Relaxed point defects in CdZn2S3 (Cmc21)

Each is one defect in a periodic cell, named by the atoms that it adds and removes. Nearby atoms may have rearranged, and its site needn't be the most stable one. Unless it was free, the lattice is the bulk crystal's, which may come from another functional.

One Zn vacancy (Cd12S36Zn23), relaxed in r2SCAN:
71
Lattice="11.7714 0 0 -17.657 -10.1989 0 0 0 -12.7927" pbc="T T T"
Zn 2.002 -4.509 -12.791
S -7.98 -7.863 -10.459
S -3.768 -7.842 -10.515
S -2.101 -4.45 -10.461
S 2.098 -4.455 -10.452
S 7.979 -1.058 -10.461
S 3.795 -1.048 -10.46
S -11.773 -8.082 -10.262
S -5.876 -4.684 -10.261
S 0 -1.266 -10.263
Cd -5.815 -8.972 -9.66
Zn -9.77 -9.084 -9.603
Zn -13.821 -9.05 -9.615
Zn -7.876 -5.693 -9.609
Zn -3.876 -5.746 -9.612
Cd -0.009 -5.622 -9.629
Zn -1.994 -2.283 -9.605
Zn 2 -2.274 -9.611
Cd 5.88 -2.225 -9.619
S -13.868 -9.139 -7.256
S -9.676 -9.137 -7.256
S -7.98 -5.739 -7.259
S -3.784 -5.738 -7.254
S -2.089 -2.333 -7.257
S 2.093 -2.336 -7.261
S -5.882 -8.908 -7.084
S 0.003 -5.516 -7.073
S 5.887 -2.121 -7.065
Cd -11.775 -7.974 -6.415
Zn -7.877 -7.911 -6.398
Zn -3.887 -7.909 -6.391
Cd -5.881 -4.583 -6.411
Zn -1.995 -4.506 -6.402
Zn 2.001 -4.507 -6.402
Cd 0.004 -1.157 -6.41
Zn 3.886 -1.109 -6.402
Zn 7.886 -1.109 -6.398
S -7.971 -7.867 -4.054
S -3.782 -7.856 -4.059
S -2.092 -4.454 -4.06
S 2.096 -4.459 -4.058
S 3.792 -1.061 -4.059
S 7.976 -1.061 -4.054
S -11.776 -8.081 -3.868
S -5.878 -4.69 -3.864
S 0.002 -1.259 -3.862
Zn -9.773 -9.084 -3.196
Zn -7.884 -5.693 -3.193
Cd 0 -5.623 -3.2
Zn -1.992 -2.283 -3.197
Zn 1.995 -2.286 -3.194
Cd 5.881 -2.231 -3.199
Zn -13.773 -9.097 -3.144
Cd -5.865 -8.996 -3.116
Zn -3.872 -5.69 -3.143
S -13.927 -9.136 -0.858
S -9.711 -9.134 -0.854
S -3.762 -5.798 -0.855
S -7.982 -5.746 -0.854
S -2.089 -2.336 -0.856
S 2.083 -2.338 -0.853
S 0.001 -5.522 -0.656
S 5.877 -2.152 -0.653
S -5.862 -8.874 -0.623
Cd -11.87 -8.002 -0.025
Zn -7.868 -7.945 -0.019
Cd -5.82 -4.655 -0.027
Zn -2.038 -4.535 -0.022
Cd 0.001 -1.101 -0.027
Zn 3.881 -1.068 -0.024
Zn 7.873 -1.116 -0.015
